Relaxed structures: Mg4As2Se

In Mg4As2Se, every Mg atom was replaced by Ca, Cu, Zn or Cd. Each began in the structure of Mg4As2Se, and the atoms and the lattice relaxed within its symmetry.

Mg4As2Se (P-6m2), unstable to distortion according to a learned potential, relaxed in r2SCAN (VASP):
{"group": "P-6m2", "cell": {"a": 4.498, "c": 10.839}, "sites": [["As", "2h", "1/3", "2/3", 0.225], ["Mg", "1c", "1/3", "2/3", 0], ["Mg", "1d", "1/3", "2/3", 0.5], ["Mg", "2i", "2/3", "1/3", 0.2525], ["Se", "1f", "2/3", "1/3", 0.5]]}

Ca4As2Se (P-6m2), unstable to distortion according to a learned potential, relaxed in r2SCAN (VASP):
{"group": "P-6m2", "cell": {"a": 5.018, "c": 11.883}, "sites": [["As", "2h", "1/3", "2/3", 0.2313], ["Ca", "1c", "1/3", "2/3", 0], ["Ca", "1d", "1/3", "2/3", 0.5], ["Ca", "2i", "2/3", "1/3", 0.262], ["Se", "1f", "2/3", "1/3", 0.5]]}

Ca4As2Se (P-6m2), unstable to distortion according to a learned potential, relaxed in PBEsol (GPAW):
{"group": "P-6m2", "cell": {"a": 4.975, "c": 11.744}, "sites": [["As", "2h", "1/3", "2/3", 0.233], ["Ca", "1c", "1/3", "2/3", 0], ["Ca", "1d", "1/3", "2/3", 0.5], ["Ca", "2i", "2/3", "1/3", 0.2614], ["Se", "1f", "2/3", "1/3", 0.5]]}

Ca4As2Se (P-6m2), unstable to distortion according to a learned potential, relaxed in optB88-vdW (CP2K):
{"group": "P-6m2", "cell": {"a": 5.015, "c": 11.873}, "sites": [["As", "2h", "1/3", "2/3", 0.2322], ["Ca", "1c", "1/3", "2/3", 0], ["Ca", "1d", "1/3", "2/3", 0.5], ["Ca", "2i", "2/3", "1/3", 0.2606], ["Se", "1f", "2/3", "1/3", 0.5]]}

Cu4As2Se (P-6m2), unstable to distortion according to a learned potential, relaxed in PBEsol (GPAW):
{"group": "P-6m2", "cell": {"a": 3.923, "c": 9.47}, "sites": [["As", "2h", "1/3", "2/3", 0.2412], ["Cu", "1c", "1/3", "2/3", 0], ["Cu", "1d", "1/3", "2/3", 0.5], ["Cu", "2i", "2/3", "1/3", 0.1379], ["Se", "1f", "2/3", "1/3", 0.5]]}

Cu4As2Se (P-6m2), unstable to distortion according to a learned potential, relaxed in optB88-vdW (CP2K):
{"group": "P-6m2", "cell": {"a": 4.0, "c": 9.866}, "sites": [["As", "2h", "1/3", "2/3", 0.2376], ["Cu", "1c", "1/3", "2/3", 0], ["Cu", "1d", "1/3", "2/3", 0.5], ["Cu", "2i", "2/3", "1/3", 0.1358], ["Se", "1f", "2/3", "1/3", 0.5]]}

Zn4As2Se (P-6m2), unstable to distortion according to a learned potential, relaxed in PBEsol (GPAW):
{"group": "P-6m2", "cell": {"a": 4.181, "c": 10.77}, "sites": [["As", "2h", "1/3", "2/3", 0.2153], ["Se", "1f", "2/3", "1/3", 0.5], ["Zn", "1c", "1/3", "2/3", 0], ["Zn", "1d", "1/3", "2/3", 0.5], ["Zn", "2i", "2/3", "1/3", 0.2371]]}

Zn4As2Se (P-6m2), unstable to distortion according to a learned potential, relaxed in optB88-vdW (CP2K):
{"group": "P-6m2", "cell": {"a": 4.26, "c": 11.183}, "sites": [["As", "2h", "1/3", "2/3", 0.2115], ["Se", "1f", "2/3", "1/3", 0.5], ["Zn", "1c", "1/3", "2/3", 0], ["Zn", "1d", "1/3", "2/3", 0.5], ["Zn", "2i", "2/3", "1/3", 0.2311]]}

Cd4As2Se (P-6m2), unstable to distortion according to a learned potential, relaxed in PBEsol (GPAW):
{"group": "P-6m2", "cell": {"a": 4.531, "c": 11.273}, "sites": [["As", "2h", "1/3", "2/3", 0.2216], ["Cd", "1c", "1/3", "2/3", 0], ["Cd", "1d", "1/3", "2/3", 0.5], ["Cd", "2i", "2/3", "1/3", 0.2384], ["Se", "1f", "2/3", "1/3", 0.5]]}

Cd4As2Se (P-6m2), unstable to distortion according to a learned potential, relaxed in optB88-vdW (CP2K):
{"group": "P-6m2", "cell": {"a": 4.637, "c": 11.647}, "sites": [["As", "2h", "1/3", "2/3", 0.2201], ["Cd", "1c", "1/3", "2/3", 0], ["Cd", "1d", "1/3", "2/3", 0.5], ["Cd", "2i", "2/3", "1/3", 0.2369], ["Se", "1f", "2/3", "1/3", 0.5]]}
